Relaxed crystal structures

CuGaGe2P4 (I-4), relaxed in r2SCAN:
{"group": "I-4", "cell": {"a": 5.381, "c": 10.695}, "sites": [["Cu", "2a", 0, 0, 0], ["Ga", "2c", 0, 0.5, 0.25], ["Ge", "2b", 0, 0, 0.5], ["Ge", "2d", 0, 0.5, 0.75], ["P", "8g", 0.2455, 0.2414, 0.1202]]}

CuGaGe2P4 (I-42m), relaxed in r2SCAN:
{"group": "I-42m", "cell": {"a": 5.355, "c": 10.799}, "sites": [["Cu", "2a", 0, 0, 0], ["Ga", "2b", 0, 0, 0.5], ["Ge", "4d", 0, 0.5, 0.25], ["P", "8i", 0.2417, 0.2417, 0.12]]}

CuGa2Ge2P5 (C2), relaxed in r2SCAN:
{"group": "C2", "cell": {"a": 12.015, "b": 5.392, "c": 8.489, "beta": 134.67}, "sites": [["Cu", "2a", 0, 0, 0], ["Ga", "4c", 0.3973, 0.0057, 0.1949], ["Ge", "4c", 0.7971, -0.0126, 0.3989], ["P", "4c", 0.1934, 0.2445, 0.0965], ["P", "4c", 0.5988, 0.2546, 0.29], ["P", "2b", 0, 0.2423, 0.5]]}

CuGaGe2P4 (Pc), relaxed in r2SCAN:
{"group": "Pn", "cell": {"a": 7.572, "b": 6.536, "c": 6.256, "beta": 89.96}, "sites": [["Cu", "2a", 0.5, 0.8369, 0], ["Ga", "2a", 0.751, 0.3365, -0.0027], ["Ge", "2a", 0.001, 0.8263, -0.0038], ["Ge", "2a", 0.2488, 0.3318, -0.0032], ["P", "2a", 0.5014, 0.8397, 0.3612], ["P", "2a", 0.7586, 0.3307, 0.3767], ["P", "2a", -0.0015, 0.8393, 0.3723], ["P", "2a", 0.2423, 0.3237, 0.3728]]}

CuGaGe2P4 (P-42c), relaxed in r2SCAN:
{"group": "P-42c", "cell": {"a": 5.379, "c": 10.702}, "sites": [["Cu", "2b", 0.5, 0, 0.25], ["Ga", "2e", 0, 0, 0], ["Ge", "2d", 0, 0.5, 0.25], ["Ge", "2f", 0.5, 0.5, 0], ["P", "8n", 0.2433, 0.2564, 0.6297]]}
